Relaxed surfaces of ThGaSbO6 (P312)

Miller indices refer to the conventional cell with roughly a = 5.2 Å, c = 5.0 Å. A slab's termination, or an adsorbate's site, needn't be the most stable one. Unless it was free, the lattice is the bulk crystal's, which may come from another functional.

A (10-11) slab (4 Ga, 24 O, 4 Sb and 4 Th atoms), relaxed in r2SCAN with the first 14 atoms held:
36
Lattice="5.1653 0 0 2.5827 6.7454 0 0 0 28.0478" pbc="T T F"
Ga 2.583 4.68 11.791
O 1.644 2.951 12.081
Th 2.583 0.812 12.349
O 6.098 5.417 12.619
Sb 5.165 3.691 12.907
O 4.453 1.88 13.29
O 3.521 4.599 13.541
O 1.65 0.802 14.506
O 5.877 3.528 14.75
Ga 5.165 1.713 15.139
O 6.81 6.73 15.429
Th 2.583 4.591 15.697
O 3.515 2.451 15.967
Sb 2.583 0.724 16.255
O 6.622 6.683 7.93
O 3.428 2.774 8.217
Ga 2.737 1.096 8.622
O 4.213 5.87 8.735
Th 5.105 3.798 8.995
O 0.979 1.611 9.146
Sb 2.59 6.613 9.489
O 7.009 4.832 10.014
O 3.615 0.859 10.361
O 4.234 3.759 11.185
O 3.347 6.489 11.384
O 4.405 5.705 16.784
O 0.931 1.652 16.939
O 6.726 4.576 17.818
O 3.299 0.651 18.13
Ga 5.126 5.598 18.63
Th 5.232 1.643 18.985
O 4.182 3.772 19.052
O 3.478 6.233 19.432
Sb 2.43 4.493 19.537
O 1.741 2.742 20.005
O 6.177 5.55 20.251

A (11-22) slab (6 Ga, 36 O, 6 Sb and 6 Th atoms), relaxed in r2SCAN:
54
Lattice="7.2229 0 0 0 8.9466 0 0 0 25.2261" pbc="T T F"
O 6.614 8.821 7.427
O 2.004 0.438 7.794
O 5.335 6.599 7.94
O 5.662 2.117 8.072
Ga 7.127 7.191 8.127
Th 4.115 0.003 8.178
Sb 0.334 1.421 8.213
O 1.189 3.093 8.179
O 1.328 6.162 8.196
O 3.887 4.496 9.437
O 3.82 1.524 9.749
Ga 5.142 3.021 9.656
Th 1.554 4.649 9.772
Sb 5.125 5.995 9.821
O 3.763 7.463 9.847
O 6.409 4.475 9.894
O 6.658 7.273 10.048
O 7.157 1.184 10.057
O 2.059 2.918 11.497
O 2.163 0.054 11.551
O 4.973 2.81 11.603
O 1.864 6.27 11.598
Sb 3.449 1.522 11.694
O 4.791 6.046 11.774
Ga 3.42 7.508 11.817
Th 7.084 8.798 11.829
O 4.736 0.028 12.048
O 0.31 4.502 13.178
Ga 1.626 3.034 13.409
Th 5.185 4.325 13.397
O 0.256 1.573 13.452
Sb 1.597 5.995 13.532
O 3.182 1.797 13.628
O 0.074 7.283 13.623
O 2.884 4.527 13.675
O 2.987 7.392 13.729
O 5.611 2.8 15.178
O 5.112 5.657 15.169
O 5.861 0.002 15.332
Sb 7.144 1.522 15.405
O 1.283 2.99 15.379
Th 3.492 0.176 15.455
O 1.227 5.997 15.477
Ga 7.127 7.495 15.57
O 1.159 0.022 15.79
O 3.719 1.689 17.03
Th 0.931 4.476 17.048
Sb 4.713 5.895 17.013
O 3.857 7.566 17.047
Ga 5.142 2.717 17.099
O 6.608 6.591 17.154
O 6.934 2.125 17.286
O 3.043 4.912 17.432
O 5.656 4.348 17.799

A (2-1-12) slab (6 Ga, 36 O, 6 Sb and 6 Th atoms), relaxed in r2SCAN:
54
Lattice="7.2229 0 0 0 8.9466 0 0 0 27.2164" pbc="T T F"
O 6.854 0.049 7.976
O 1.84 7.366 8.811
O 1.917 1.542 8.908
Th 3.414 0.049 9.205
Ga 0.086 1.411 9.235
Sb 7.192 7.576 9.225
O 5.194 1.579 9.444
O 5.217 7.321 9.406
O 4.547 4.463 9.678
O 7.191 3 10.293
O 7.212 5.922 10.278
O 0.178 8.929 10.621
Ga 5.182 5.924 10.738
Sb 5.217 3.01 10.766
Th 1.785 4.438 10.835
O 3.276 2.805 11.326
O 3.232 6.149 11.277
O 3.255 0.013 11.489
O 5.584 4.486 12.061
O 5.423 1.716 12.309
O 5.377 7.267 12.306
Sb 3.449 7.447 12.744
Ga 3.482 1.502 12.753
Th 6.943 0.005 12.89
O 1.5 1.568 13.1
O 1.293 4.452 13.132
O 1.491 7.37 13.086
O 3.555 2.897 14.13
O 3.546 6.041 14.116
O 3.754 8.925 14.084
Th 5.326 4.479 14.326
Sb 1.598 2.974 14.472
Ga 1.565 5.975 14.463
O 6.893 2.794 14.91
O 6.846 6.189 14.907
O 6.686 0.012 15.155
O 1.792 4.486 15.727
O 1.814 1.675 15.94
O 1.77 7.278 15.891
Th 3.262 8.911 16.382
Ga 7.087 1.45 16.478
Sb 7.053 7.483 16.45
O 4.869 4.456 16.596
O 5.057 1.449 16.938
O 5.078 7.474 16.924
O 0.499 8.937 17.538
O 7.053 2.847 17.811
O 7.075 6.052 17.773
Sb 5.078 3.103 17.991
Th 1.632 4.523 18.011
Ga 4.961 5.885 17.981
O 3.129 6.015 18.308
O 3.207 2.893 18.406
O 5.416 4.522 19.241

A (11-20) slab (4 Ga, 24 O, 4 Sb and 4 Th atoms), relaxed in r2SCAN:
36
Lattice="5.0488 0 0 0 8.9466 0 0 0 25.2445" pbc="T T F"
O 1.873 4.574 7.808
O 1.114 7.507 7.783
O 1.332 1.772 7.959
Ga 2.066 6.201 8.587
Th 0.069 0.083 8.8
Sb 2.415 3.072 8.871
O 3.42 7.286 9.475
O 3.499 1.544 9.582
O 3.815 4.196 9.618
O 1.29 6.057 10.348
O 1.429 2.883 10.542
O 1.325 8.93 10.712
Sb 2.472 7.379 11.237
Ga 2.545 1.451 11.349
Th 5.003 4.433 11.466
O 3.612 8.848 11.892
O 3.553 6.055 12.202
O 3.673 2.712 12.344
O 1.376 7.185 12.901
O 1.496 1.581 13.043
O 1.437 4.375 13.353
Th 0.046 8.906 13.779
Ga 2.503 5.924 13.895
Sb 2.577 2.906 14.008
O 3.724 4.457 14.532
O 3.62 7.356 14.702
O 3.759 1.584 14.896
O 1.234 8.669 15.627
O 1.55 6.017 15.662
O 1.629 2.812 15.769
Th 4.98 4.557 16.445
Sb 2.634 7.546 16.374
Ga 2.983 1.728 16.658
O 3.717 6.245 17.285
O 3.176 0.101 17.437
O 3.935 3.034 17.461
